Relaxed point defects in ZnAgGaSe3 (C222)

Each is one defect in a periodic cell, named by the atoms that it adds and removes. Nearby atoms may have rearranged, and its site needn't be the most stable one. Unless it was free, the lattice is the bulk crystal's, which may come from another functional.

One interstitial Ga atom (Ag8Ga9Se24Zn8, charge +2, atomic moments summing to 0.8 μB), relaxed in r2SCAN+rVV10:
49
Lattice="8.3708 -2.8582 -5.9604 8.3708 -2.8582 5.9604 -8.3708 -8.5746 0" pbc="T T T"
Zn 8.346 -2.872 -5.956
Se 1.313 -10.034 -4.486
Se 7.056 -4.31 -4.441
Se 4.193 -7.135 -4.307
Ga 2.722 -11.421 -3.152
Ga 5.756 -8.45 -3.061
Zn 8.362 -5.868 -3.063
Zn 0.008 -8.572 -2.985
Ga 2.752 -5.727 -2.98
Ga 5.76 -3.018 -2.893
Se 4.219 -9.975 -1.827
Se 4.194 -4.323 -1.644
Se 9.653 -4.167 -1.586
Se -1.351 -10.057 -1.517
Se 9.735 -9.945 -1.49
Se 7.041 -7.173 -1.485
Se 1.373 -7.123 -1.539
Se -1.377 -4.364 -1.521
Ga 2.943 -11.44 0.021
Ag 5.556 -11.428 0
Ag 2.781 -8.702 -0.002
Ag -2.84 -8.603 0.028
Zn 8.398 -8.576 0.026
Ag 13.87 -8.56 -0.042
Ag 5.451 -5.802 0.047
Ag -5.522 -5.721 0.002
Zn 0.023 -5.734 -0.048
Ag 11.175 -5.617 0.035
Ag 2.835 -2.88 -0.013
Zn 8.187 -2.88 0.067
Se 7.024 -9.946 1.525
Se 9.735 -7.199 1.538
Se -1.339 -7.081 1.494
Se 1.388 -4.404 1.492
Se 1.278 -10.138 1.648
Se 6.945 -4.305 1.564
Se 4.181 -1.47 1.649
Se 4.117 -7.234 1.691
Se 12.616 -4.331 1.835
Ga 5.635 -8.592 2.983
Zn 8.349 -5.767 2.993
Ga 2.732 -5.742 2.992
Ga 5.6 -2.887 2.999
Zn -0.096 -8.447 3.089
Ga 2.737 -11.479 3.181
Se 4.207 -10.009 4.336
Se 4.122 -4.259 4.314
Se -1.37 -10.083 4.434
Se 9.669 -4.287 4.485

Se in place of one Ag atom (Ag7Ga8Se25Zn8, charge +3), relaxed in r2SCAN+rVV10:
48
Lattice="8.3708 -2.8582 -5.9604 8.3708 -2.8582 5.9604 -8.3708 -8.5746 0" pbc="T T T"
Se 1.293 -10.019 -4.447
Se 4.159 -7.114 -4.354
Se 6.986 -4.195 -4.406
Ga 2.661 -11.341 -2.987
Zn 0.04 -8.46 -3.018
Ga 5.537 -8.514 -2.993
Ga 2.714 -5.707 -3.022
Zn 8.321 -5.714 -2.98
Ga 5.526 -2.921 -2.991
Se 4.213 -10.051 -1.717
Se 6.986 -7.237 -1.56
Se 4.163 -4.341 -1.647
Se 9.686 -4.182 -1.558
Se -1.318 -10.084 -1.497
Se 1.383 -7.088 -1.529
Se -1.36 -4.246 -1.488
Ag 2.887 -8.592 -0.07
Zn 0.049 -5.652 -0.108
Ag 5.517 -11.442 0.024
Se -2.835 -8.587 -0.021
Zn 8.369 -8.576 -0.022
Ag 13.836 -8.457 -0.022
Ag 5.482 -5.803 0.019
Ag 11.154 -5.655 -0.005
Zn 16.7 -5.708 0.001
Ag 2.823 -2.936 0.035
Zn 8.443 -2.9 0.132
Se 7.007 -9.939 1.508
Se 9.716 -7.202 1.492
Se -1.31 -7.064 1.495
Se 1.305 -4.371 1.545
Se 7.036 -4.316 1.501
Se 1.442 -10.051 1.554
Se 4.175 -12.851 1.692
Se 4.159 -7.231 1.725
Se 4.175 -1.485 1.678
Ga 2.685 -11.535 3.011
Zn 0.06 -8.657 3.015
Ga 5.78 -8.485 2.964
Ga 2.741 -5.721 2.979
Zn 8.43 -5.735 2.985
Ga 5.765 -2.931 2.984
Se 4.135 -4.176 4.233
Se 4.21 -9.965 4.285
Se -1.364 -10.047 4.433
Se 1.34 -7.096 4.415
Se 9.71 -4.254 4.504
Ag 2.806 -8.583 5.942

Se in place of one Ag atom (Ag7Ga8Se25Zn8, charge +1), loosely relaxed in r2SCAN+rVV10:
48
Lattice="8.3708 -2.8582 -5.9604 8.3708 -2.8582 5.9604 -8.3708 -8.5746 0" pbc="T T T"
Zn 8.395 -2.867 -5.94
Se 7.01 -4.301 -4.51
Se 1.384 -10.046 -4.433
Se 4.169 -7.182 -4.206
Zn 0.115 -8.434 -3.068
Ga 5.552 -2.984 -3.126
Zn 8.368 -5.712 -2.986
Ga 2.776 -11.348 -2.922
Ga 5.699 -8.559 -2.913
Ga 2.727 -5.711 -2.949
Se -1.338 -10.118 -1.722
Se 4.187 -4.291 -1.655
Se 4.192 -9.94 -1.596
Se 7.06 -7.16 -1.479
Se 1.312 -7.039 -1.481
Se -1.306 -4.312 -1.467
Se 9.63 -4.104 -1.547
Se -3.164 -8.961 -0.663
Ag 11.068 -5.646 -0.058
Ag 5.533 -11.458 -0.026
Ag 13.792 -8.667 -0.004
Zn 8.447 -8.554 -0.019
Ag 2.791 -8.519 0.009
Ag -5.408 -5.791 -0.016
Ag 5.497 -5.742 0.034
Zn -0.065 -5.758 0.145
Ag 2.867 -2.86 0.063
Zn 8.332 -2.851 0.12
Se 1.311 -10.001 1.54
Se 7.038 -9.926 1.465
Se 9.738 -7.193 1.548
Se -1.465 -7.134 1.567
Se 1.361 -4.355 1.561
Se 12.527 -4.296 1.614
Se 6.98 -4.246 1.579
Se 4.174 -7.164 1.73
Se -4.172 -10.002 1.794
Ga 2.641 -11.502 2.887
Ga 5.819 -8.45 2.922
Zn -0.029 -8.471 3.014
Ga 2.766 -5.677 3.033
Zn 8.403 -5.711 3.007
Ga 5.677 -2.841 3.075
Se 4.206 -9.98 4.096
Se 4.175 -4.24 4.354
Se -1.287 -10.045 4.478
Se 1.437 -7.111 4.476
Se 9.753 -4.24 4.462

Se in place of one Zn atom (Ag8Ga8Se25Zn7, charge +1, atomic moments summing to 0.7 μB), loosely relaxed in r2SCAN+rVV10:
48
Lattice="8.3708 -2.8582 -5.9604 8.3708 -2.8582 5.9604 -8.3708 -8.5746 0" pbc="T T T"
Ag 2.726 -8.608 -5.899
Ag 5.629 -5.66 -5.903
Se 8.686 -3.098 -5.124
Se 4.184 -7.131 -4.283
Se 1.495 -9.936 -3.982
Se 6.921 -4.322 -4.039
Ga 5.686 -8.59 -3.016
Ga 2.692 -5.666 -3.023
Ga 2.925 -11.537 -2.773
Zn -0.125 -8.405 -2.769
Zn 8.474 -5.841 -2.776
Ga 5.485 -2.695 -2.844
Se 4.471 -10.128 -1.584
Se 3.981 -4.146 -1.634
Se 6.966 -7.244 -1.467
Se 1.419 -7.023 -1.474
Se -1.405 -10.007 -1.431
Se 9.782 -4.263 -1.422
Ag 3.028 -8.581 -0.178
Ag 5.316 -5.745 -0.164
Ag 6.013 -11.684 -0.126
Ag 2.397 -2.662 -0.149
Zn 8.345 -8.663 -0.012
Ag -2.99 -8.519 0.037
Ag 11.347 -5.8 0.014
Zn 0.023 -5.626 -0.01
Zn 8.371 -2.858 0.002
Se 1.406 -9.959 1.327
Se 6.914 -4.296 1.309
Se 9.708 -7.232 1.419
Se -1.364 -7.041 1.415
Se 4.297 -12.783 1.546
Se 6.99 -9.95 1.576
Se 1.363 -4.334 1.579
Se 4.028 -1.484 1.574
Se 4.16 -7.15 1.676
Ga 2.762 -11.348 2.768
Zn -0.043 -8.59 2.815
Zn 8.309 -5.709 2.77
Ga 5.601 -2.874 2.774
Ga 5.603 -8.537 3.015
Ga 2.745 -5.742 3.026
Se -1.217 -10.261 4.112
Se 9.599 -4.085 4.059
Se 4.268 -4.314 4.238
Se 4.101 -9.972 4.258
Se 1.293 -7.154 4.388
Se 7.051 -7.139 4.388

Se in place of one Ga atom (Ag8Ga7Se25Zn8, charge +1), relaxed in r2SCAN+rVV10:
48
Lattice="8.3708 -2.8582 -5.9604 8.3708 -2.8582 5.9604 -8.3708 -8.5746 0" pbc="T T T"
Se 1.21 -9.924 -4.566
Se 7.015 -4.23 -4.433
Se 4.181 -7.165 -4.277
Se 2.703 -11.425 -3.015
Zn -0.054 -8.502 -2.956
Ga 5.693 -8.54 -3.009
Ga 2.737 -5.727 -2.972
Zn 8.337 -5.739 -3.004
Ga 5.636 -2.872 -2.973
Se 4.19 -4.3 -1.671
Se 4.311 -10.012 -1.602
Se -1.335 -10.075 -1.538
Se 9.715 -9.939 -1.532
Se 7.016 -7.194 -1.511
Se 1.353 -7.092 -1.515
Se -1.36 -4.33 -1.52
Se 9.639 -4.334 -1.406
Ag -2.8 -8.545 -0.063
Ag 2.867 -8.597 -0.043
Zn 8.376 -8.574 0.006
Ag 13.888 -8.571 0.009
Ag 11.229 -5.753 0.029
Zn -0.008 -5.711 -0.006
Ag 5.532 -5.72 0.015
Ag 2.832 -2.892 -0.001
Ag 5.587 -11.497 0.081
Zn -0.032 -11.403 0.052
Se 1.37 -10.049 1.517
Se 6.989 -9.9 1.53
Se 9.728 -7.219 1.536
Se -1.345 -7.096 1.518
Se 1.335 -4.339 1.522
Se 7.043 -4.27 1.535
Se 4.292 -1.487 1.563
Se 4.155 -7.143 1.661
Se 12.545 -4.307 1.699
Ga 2.728 -11.43 2.981
Zn 0.021 -8.57 2.966
Ga 5.618 -8.53 2.985
Ga 2.717 -5.713 2.969
Zn 8.402 -5.736 3.007
Ga 5.674 -2.916 2.987
Se 4.181 -9.992 4.268
Se 4.178 -4.289 4.271
Se -1.366 -10.048 4.395
Se 9.733 -4.227 4.446
Ag 2.85 -8.56 5.932
Zn 8.31 -2.883 5.899

Ag in place of one Se atom (Ag9Ga8Se23Zn8, charge +1), relaxed in r2SCAN+rVV10:
48
Lattice="8.3708 -2.8582 -5.9604 8.3708 -2.8582 5.9604 -8.3708 -8.5746 0" pbc="T T T"
Ag 2.922 -8.645 -5.657
Se 7.013 -4.227 -4.434
Se 1.312 -10.195 -4.297
Se 4.411 -7.074 -4.173
Zn -0.138 -8.589 -3.064
Ga 5.604 -2.766 -3.056
Zn 8.408 -5.734 -3.03
Ga 2.789 -5.681 -2.936
Ga 5.89 -8.612 -2.783
Ga 2.755 -11.601 -2.709
Ag 3.41 -9.157 -2.737
Se 4.173 -4.169 -1.672
Se 1.426 -7.221 -1.581
Se -1.28 -4.498 -1.574
Se 6.843 -12.768 -1.451
Se -1.432 -10.018 -1.497
Se 9.82 -10.044 -1.438
Se 7.161 -7.154 -1.409
Se 9.638 -4.339 -1.391
Ag 4.953 -10.744 -0.931
Ag 3.02 -8.797 -0.038
Ag -2.955 -8.498 0.048
Zn 0.058 -5.816 0.028
Ag 5.531 -5.648 -0.046
Ag 2.741 -2.807 0.023
Zn 8.286 -2.835 0.019
Zn 8.44 -8.674 0.072
Ag 11.276 -5.7 0.164
Se 6.851 -10.055 1.326
Se 4.339 -12.641 1.512
Se 1.351 -10.071 1.503
Se 1.378 -4.419 1.536
Se -1.308 -7.156 1.594
Se 4.218 -7.161 1.622
Se 9.746 -7.244 1.565
Se 6.987 -4.228 1.588
Se 4.131 -1.436 1.741
Ga 2.773 -11.452 2.927
Ga 5.635 -8.657 2.915
Ga 2.761 -5.794 3.014
Zn 8.374 -5.736 2.993
Ga 5.611 -2.857 3.029
Zn 0.059 -8.632 3.057
Se 4.107 -9.949 4.284
Se 4.15 -4.298 4.333
Se 9.687 -4.172 4.409
Ag 5.703 -5.723 5.807
Zn 8.258 -2.827 5.882

Ag in place of one Se atom (Ag9Ga8Se23Zn8, charge -1), relaxed in r2SCAN+rVV10:
48
Lattice="8.3708 -2.8582 -5.9604 8.3708 -2.8582 5.9604 -8.3708 -8.5746 0" pbc="T T T"
Ag 2.875 -8.504 -5.817
Se 1.35 -10.163 -4.468
Se 6.965 -4.282 -4.536
Se 4.356 -7.256 -4.095
Zn -0.046 -8.671 -3.159
Zn 8.441 -5.688 -3.126
Ga 5.639 -2.828 -3.101
Ga 2.846 -5.739 -3.039
Ga 2.798 -11.378 -2.549
Ga 6 -8.911 -2.424
Ag 3.477 -9.001 -2.109
Se 4.165 -4.186 -1.727
Se -1.397 -10.058 -1.566
Se 1.394 -7.189 -1.636
Se -1.277 -4.476 -1.564
Se 6.841 -12.811 -1.494
Se 7.307 -7.081 -1.494
Se 9.604 -4.35 -1.484
Ag 5.071 -10.814 -0.843
Ag 5.562 -5.722 -0.201
Zn 8.254 -2.95 -0.06
Zn 8.275 -14.204 -0.042
Ag -2.929 -8.624 0.024
Zn 8.451 -8.596 0.038
Zn 0.064 -5.837 0.033
Ag 2.829 -2.741 -0.012
Ag 11.232 -5.62 0.094
Ag 2.608 -8.394 0.405
Se 6.924 -10.032 1.347
Se 4.349 -12.669 1.516
Se 1.27 -10.196 1.53
Se -1.314 -7.151 1.515
Se 1.43 -4.401 1.46
Se 6.93 -4.263 1.548
Se 9.779 -7.225 1.551
Se 4.321 -7.06 1.691
Se -4.282 -9.965 1.782
Ga 2.79 -11.484 2.936
Ga 5.679 -8.681 2.929
Zn -0.024 -8.646 2.965
Ga 2.76 -5.724 3.019
Zn 8.363 -5.731 2.958
Ga 5.571 -2.839 2.969
Se 4.137 -9.973 4.279
Se 1.387 -7.156 4.42
Se 4.165 -4.284 4.354
Se 9.672 -4.187 4.39
Ag 5.485 -5.922 5.878

Ag in place of one Se atom (Ag9Ga8Se23Zn8, charge -3), relaxed in r2SCAN+rVV10:
48
Lattice="8.3708 -2.8582 -5.9604 8.3708 -2.8582 5.9604 -8.3708 -8.5746 0" pbc="T T T"
Ag 5.446 -5.733 -5.795
Ag 2.05 -9.091 -5.217
Se 4.006 -7.381 -4.363
Se 7.061 -4.151 -4.394
Ag 0.258 -10.595 -3.898
Zn 0.402 -8.091 -3.471
Ga 2.579 -11.345 -3.135
Ga 5.6 -8.665 -2.974
Ga 2.734 -5.815 -2.972
Zn 8.339 -5.639 -2.884
Ga 5.641 -2.877 -2.903
Se 4.162 -4.35 -1.689
Se -1.249 -10.097 -1.557
Se 4.287 -10.121 -1.634
Se 6.985 -7.225 -1.583
Se -1.391 -4.286 -1.454
Se 1.355 -7.039 -1.411
Se 9.779 -4.413 -1.354
Ag -2.888 -8.557 -0.227
Zn 8.354 -8.633 -0.096
Ag 5.793 -11.489 0.019
Ag 2.973 -8.611 -0.032
Ag 5.482 -5.819 -0.004
Zn -0.01 -5.61 0.047
Zn 8.392 -2.971 -0.009
Ag 2.908 -2.804 0.012
Ag 11.376 -5.754 0.198
Se 1.372 -10.086 1.484
Se 6.913 -9.719 1.533
Se 9.756 -7.318 1.497
Se -1.357 -7.101 1.451
Se 7.032 -4.355 1.493
Se 1.315 -4.219 1.547
Se -4.077 -9.999 1.645
Se 4.299 -12.752 1.756
Se 4.116 -7.097 1.754
Zn 0.04 -8.524 2.918
Zn 8.337 -5.877 2.914
Ga 5.668 -2.9 2.883
Ga 2.699 -11.442 3.038
Ga 2.675 -5.636 2.998
Ga 5.438 -8.632 3.194
Se -1.295 -10.088 4.291
Se 9.702 -4.4 4.309
Se 4.231 -4.268 4.302
Se 1.42 -7.124 4.45
Se 3.724 -9.879 4.594
Zn 0.702 -10.901 5.498

Ag in place of one Se atom (Ag9Ga8Se23Zn8, charge -2, atomic moments summing to 0.6 μB), relaxed in r2SCAN+rVV10:
48
Lattice="8.3708 -2.8582 -5.9604 8.3708 -2.8582 5.9604 -8.3708 -8.5746 0" pbc="T T T"
Ag 5.429 -5.72 -5.79
Ag 2.07 -9.097 -5.23
Se 4.009 -7.375 -4.354
Se 7.064 -4.163 -4.395
Ag 0.291 -10.62 -3.891
Zn 0.347 -8.121 -3.447
Ga 2.659 -11.347 -3.222
Ga 5.601 -8.664 -2.97
Ga 2.748 -5.799 -2.978
Zn 8.347 -5.642 -2.876
Ga 5.647 -2.903 -2.894
Se 4.29 -10.142 -1.653
Se 4.153 -4.346 -1.665
Se -1.211 -10.114 -1.58
Se 6.964 -7.217 -1.571
Se -1.397 -4.279 -1.45
Se 9.768 -9.99 -1.439
Se 1.357 -7.044 -1.443
Se 9.829 -4.358 -1.428
Ag -2.828 -8.58 -0.231
Ag 2.94 -8.646 -0.084
Ag 5.734 -11.519 0.046
Zn 8.295 -8.614 -0.045
Ag 5.47 -5.814 0.031
Zn -0.011 -5.639 0.044
Zn 8.449 -2.967 -0.017
Ag 2.872 -2.83 0.048
Ag 11.312 -5.774 0.153
Se 1.386 -10.074 1.508
Se 9.731 -7.312 1.52
Se -1.354 -7.099 1.462
Se 7.077 -4.362 1.48
Se -4.036 -10.024 1.611
Se 6.833 -9.742 1.59
Se 1.302 -4.252 1.567
Se 4.276 -12.823 1.747
Se 4.041 -7.107 1.739
Zn 0.046 -8.503 2.938
Ga 5.687 -2.931 2.864
Ga 2.763 -11.421 3.009
Zn 8.375 -5.824 2.956
Ga 2.642 -5.642 3.049
Ga 5.444 -8.496 3.148
Se -1.337 -10.062 4.279
Se 4.23 -4.277 4.288
Se 9.748 -4.314 4.354
Se 3.884 -9.859 4.516
Zn 0.571 -10.888 5.514

Ag in place of one Zn atom (Ag9Ga8Se24Zn7, charge -1), relaxed in r2SCAN+rVV10:
48
Lattice="8.3708 -2.8582 -5.9604 8.3708 -2.8582 5.9604 -8.3708 -8.5746 0" pbc="T T T"
Zn 8.336 -2.898 -5.942
Se 1.344 -10.081 -4.434
Se 7.03 -4.293 -4.396
Se 4.136 -7.11 -4.26
Ga 2.744 -11.44 -2.985
Zn 0.009 -8.572 -2.986
Ga 5.635 -8.554 -3.028
Zn 8.394 -5.773 -2.97
Ga 2.712 -5.679 -2.955
Ga 5.665 -2.884 -2.97
Se 4.203 -10 -1.708
Se 4.194 -4.281 -1.649
Se 9.744 -4.273 -1.55
Se -1.334 -10.073 -1.524
Se 7.006 -7.209 -1.523
Se 1.337 -7.073 -1.52
Se 9.791 -9.869 -1.424
Ag 5.517 -11.412 0.01
Ag -2.882 -8.598 -0.036
Ag 2.86 -8.578 -0.032
Ag 13.869 -8.571 0.012
Zn 8.41 -8.527 0.018
Ag -5.509 -5.749 0.01
Zn -0.052 -5.678 -0.028
Ag 5.524 -5.744 0.021
Ag 11.238 -5.726 0.012
Zn 8.402 -2.905 -0.029
Ag 2.833 -2.848 0.018
Se 1.428 -10.165 1.417
Se -1.452 -6.992 1.413
Se 7.035 -9.924 1.522
Se 1.355 -4.372 1.513
Se 7.001 -4.218 1.518
Se 9.712 -7.144 1.567
Se 4.151 -7.146 1.692
Se 12.597 -4.319 1.691
Se 4.203 -1.436 1.69
Ga 2.729 -11.457 2.926
Ag 0.007 -8.56 2.947
Ga 5.624 -8.572 2.969
Ga 2.715 -5.716 3.029
Zn 8.351 -5.658 2.99
Ga 5.66 -2.852 3.025
Se 4.162 -10.014 4.246
Se 4.189 -4.285 4.273
Se 6.988 -7.157 4.4
Se 9.731 -4.22 4.443
Se -1.406 -10.133 4.525

Ag in place of one Ga atom (Ag9Ga7Se24Zn8, charge -2), loosely relaxed in r2SCAN+rVV10:
48
Lattice="8.3708 -2.8582 -5.9604 8.3708 -2.8582 5.9604 -8.3708 -8.5746 0" pbc="T T T"
Se 1.201 -9.875 -4.612
Se 7.029 -4.223 -4.463
Se 4.217 -7.19 -4.262
Ag 2.57 -11.386 -3.02
Zn -0.019 -8.57 -3.037
Ga 2.751 -5.794 -2.971
Ga 5.664 -2.862 -2.994
Ga 5.66 -8.603 -2.873
Zn 8.373 -5.66 -2.931
Se 4.209 -4.328 -1.715
Se 4.278 -9.978 -1.626
Se 9.707 -9.923 -1.554
Se -1.312 -10.09 -1.545
Se 7.054 -7.181 -1.517
Se 1.343 -7.123 -1.506
Se -1.356 -4.327 -1.504
Se 9.632 -4.353 -1.397
Zn 8.344 -14.212 -0.04
Ag 5.615 -11.429 0.003
Ag -2.794 -8.619 -0.009
Ag 2.895 -8.604 0
Zn 8.371 -8.566 0.009
Ag 13.863 -8.567 0.015
Zn 0.004 -5.723 0.01
Ag 5.529 -5.743 0.006
Ag 11.216 -5.739 0.049
Zn 8.347 -2.96 0.013
Ag 2.903 -2.9 -0.024
Se 1.343 -10.075 1.515
Se -1.349 -7.073 1.524
Se 1.32 -4.3 1.508
Se 6.991 -9.868 1.558
Se 9.752 -7.256 1.566
Se 7.039 -4.321 1.567
Se 4.241 -1.489 1.606
Se 4.213 -12.848 1.676
Se 4.131 -7.102 1.709
Ga 5.608 -2.873 2.866
Ga 2.73 -11.432 2.974
Zn -0.02 -8.585 2.961
Ga 5.605 -8.523 2.993
Zn 8.417 -5.738 3.008
Ga 2.69 -5.642 2.991
Se 4.207 -10.016 4.283
Se 4.182 -4.272 4.281
Se -1.391 -10.092 4.356
Se 9.743 -4.228 4.453
Ag 2.868 -8.536 5.905

Ag in place of one Ga atom (Ag9Ga7Se24Zn8, charge -1, atomic moments summing to 0.8 μB), loosely relaxed in r2SCAN+rVV10:
48
Lattice="8.3708 -2.8582 -5.9604 8.3708 -2.8582 5.9604 -8.3708 -8.5746 0" pbc="T T T"
Se 1.235 -9.903 -4.589
Se 7.024 -4.239 -4.459
Se 4.2 -7.191 -4.266
Ag 2.626 -11.426 -3.026
Zn -0.005 -8.58 -3.021
Ga 2.747 -5.781 -2.968
Ga 5.661 -2.877 -2.994
Ga 5.667 -8.581 -2.889
Zn 8.381 -5.666 -2.934
Se 4.205 -4.325 -1.698
Se 4.268 -9.969 -1.642
Se 9.705 -9.919 -1.558
Se -1.303 -10.111 -1.542
Se 7.058 -7.18 -1.516
Se 1.35 -7.125 -1.501
Se -1.351 -4.328 -1.504
Se 9.632 -4.331 -1.406
Zn 8.326 -14.209 -0.018
Ag 5.577 -11.418 -0.002
Ag -2.769 -8.606 -0.048
Ag 2.895 -8.604 -0.007
Zn 8.37 -8.569 0.013
Ag 13.861 -8.576 0.008
Ag 5.538 -5.751 0
Zn 0.002 -5.724 0.013
Ag 11.2 -5.733 0.041
Zn 8.357 -2.951 0.045
Ag 2.878 -2.889 -0.036
Se 1.355 -10.068 1.525
Se -1.355 -7.075 1.527
Se 1.329 -4.305 1.508
Se 6.997 -9.892 1.552
Se 9.74 -7.25 1.565
Se 7.021 -4.309 1.571
Se 4.266 -1.485 1.56
Se 4.207 -12.857 1.679
Se 4.146 -7.111 1.707
Ga 5.595 -2.872 2.886
Ga 2.734 -11.435 2.985
Zn -0.016 -8.581 2.961
Ga 5.619 -8.528 2.995
Ga 2.702 -5.65 2.984
Zn 8.411 -5.731 3.006
Se 4.206 -10.005 4.288
Se 4.172 -4.267 4.292
Se -1.408 -10.068 4.365
Se 9.719 -4.212 4.458
Ag 2.839 -8.531 5.893

Zn in place of one Se atom (Ag8Ga8Se23Zn9, charge +2), relaxed in r2SCAN+rVV10:
48
Lattice="8.3708 -2.8582 -5.9604 8.3708 -2.8582 5.9604 -8.3708 -8.5746 0" pbc="T T T"
Ag 2.912 -8.613 -5.866
Se 6.996 -4.2 -4.455
Se 1.319 -10.071 -4.427
Se 4.28 -7.146 -4.25
Zn 8.366 -5.715 -3.069
Ga 2.518 -11.579 -2.991
Zn -0.028 -8.596 -2.981
Ga 5.851 -8.435 -2.989
Ga 2.804 -5.702 -2.958
Ga 5.629 -2.817 -2.996
Zn 4.207 -10.031 -1.762
Se 4.205 -4.24 -1.652
Se 1.466 -7.196 -1.56
Se -1.42 -10.003 -1.509
Se 7.12 -7.135 -1.466
Se -1.293 -4.401 -1.545
Se 9.61 -4.292 -1.463
Zn 8.281 -14.235 -0.059
Zn 0.093 -5.774 -0.057
Ag 2.743 -2.827 -0.057
Ag 5.523 -11.383 0.034
Ag 2.895 -8.655 0.017
Zn 8.47 -8.597 -0.013
Ag 11.169 -5.758 -0.012
Ag 5.569 -5.676 -0.005
Zn 8.27 -2.827 -0.008
Ag -2.92 -8.543 0.101
Se 1.351 -10.082 1.483
Se 7.042 -9.921 1.493
Se -1.315 -7.081 1.531
Se 1.37 -4.376 1.508
Se 4.234 -7.155 1.632
Se 9.751 -7.231 1.561
Se 12.511 -4.282 1.623
Se 6.991 -4.206 1.561
Se 4.083 -1.438 1.707
Ga 2.733 -11.42 2.972
Zn 0.051 -8.557 2.968
Ga 5.645 -8.591 2.979
Ga 2.743 -5.759 2.967
Zn 8.37 -5.716 2.97
Ga 5.569 -2.881 2.997
Se 4.185 -10.006 4.273
Se 4.172 -4.338 4.309
Se -1.448 -9.964 4.382
Se 1.42 -7.147 4.45
Se 9.665 -4.168 4.415
Ag 5.624 -5.756 5.911

Zn in place of one Se atom (Ag8Ga8Se23Zn9, charge -2), relaxed in r2SCAN+rVV10:
48
Lattice="8.3708 -2.8582 -5.9604 8.3708 -2.8582 5.9604 -8.3708 -8.5746 0" pbc="T T T"
Ag 2.845 -8.546 -5.905
Se 1.238 -10.054 -4.571
Se 7.021 -4.193 -4.452
Se 4.333 -7.05 -4.441
Ga 2.846 -5.81 -3.058
Ga 2.743 -11.323 -2.996
Ga 5.64 -8.669 -2.996
Zn 8.38 -5.708 -2.993
Zn 0.129 -8.609 -2.948
Ga 5.644 -2.896 -2.939
Zn 4.196 -9.998 -1.751
Se 4.223 -4.373 -1.657
Se 7.105 -7.182 -1.576
Se 9.651 -4.24 -1.567
Se 6.688 -12.697 -1.507
Se -1.342 -10.064 -1.522
Se 9.718 -9.946 -1.528
Se 1.703 -7.32 -1.499
Se -1.214 -4.444 -1.519
Ag 2.689 -2.942 -0.188
Zn 8.136 -14.104 -0.104
Zn 0.247 -5.904 -0.107
Zn 8.387 -8.527 -0.007
Ag 5.602 -5.828 0.001
Ag 11.132 -5.636 -0.001
Zn 8.353 -2.911 -0.008
Ag -2.849 -8.611 0.05
Ag 5.15 -11.019 0.277
Ag 3.236 -9.051 0.312
Se -1.24 -7.086 1.376
Se 1.354 -4.388 1.506
Se 4.035 -1.52 1.518
Se 1.223 -10.067 1.622
Se 7.141 -9.948 1.608
Se 9.759 -7.221 1.566
Se 6.97 -4.222 1.559
Se 4.208 -7.112 1.759
Se 12.528 -4.339 1.756
Ga 5.531 -2.757 2.89
Ga 2.698 -11.421 2.996
Ga 5.679 -8.598 2.998
Zn -0.128 -8.525 3.002
Ga 2.741 -5.676 3.024
Zn 8.364 -5.714 2.97
Se 4.182 -10.006 4.301
Se 4.17 -4.201 4.301
Se 9.586 -4.136 4.447
Ag 5.693 -5.646 5.774

Zn in place of one Se atom (Ag8Ga8Se23Zn9, charge +1, atomic moments summing to 0.7 μB), relaxed in r2SCAN+rVV10:
48
Lattice="8.3708 -2.8582 -5.9604 8.3708 -2.8582 5.9604 -8.3708 -8.5746 0" pbc="T T T"
Ag 2.903 -8.596 -5.86
Se 6.991 -4.202 -4.477
Se 1.327 -10.082 -4.421
Se 4.31 -7.176 -4.225
Zn 8.372 -5.719 -3.094
Zn -0.027 -8.609 -3.006
Ga 2.826 -5.728 -2.991
Ga 5.634 -2.83 -3.002
Ga 2.561 -11.503 -2.847
Ga 5.813 -8.516 -2.838
Zn 4.205 -10.033 -1.77
Se 4.2 -4.247 -1.668
Se 1.455 -7.193 -1.582
Se -1.419 -10.011 -1.515
Se 7.165 -7.107 -1.476
Se -1.296 -4.402 -1.545
Se 9.573 -4.324 -1.475
Zn 0.079 -5.796 -0.053
Ag 2.777 -2.815 -0.054
Zn 8.289 -14.207 -0.043
Ag 5.545 -11.403 0.033
Ag 2.868 -8.634 0.014
Zn 8.48 -8.567 -0.019
Ag 5.566 -5.688 -0.028
Ag 11.176 -5.749 -0.033
Zn 8.269 -2.859 -0.019
Ag -2.911 -8.562 0.101
Se 1.343 -10.093 1.479
Se 7.046 -9.907 1.485
Se -1.33 -7.06 1.523
Se 1.377 -4.382 1.48
Se 4.234 -7.153 1.635
Se 9.766 -7.224 1.567
Se 12.51 -4.284 1.63
Se 6.979 -4.21 1.564
Se 4.06 -1.411 1.727
Zn 0.029 -8.534 2.929
Ga 2.729 -11.42 2.974
Ga 5.647 -8.591 2.978
Ga 2.741 -5.747 2.962
Zn 8.37 -5.714 2.972
Ga 5.552 -2.852 2.966
Se 4.184 -10.005 4.278
Se 4.18 -4.33 4.293
Se -1.437 -9.964 4.365
Se 1.416 -7.145 4.439
Se 9.664 -4.163 4.422
Ag 5.589 -5.771 5.914
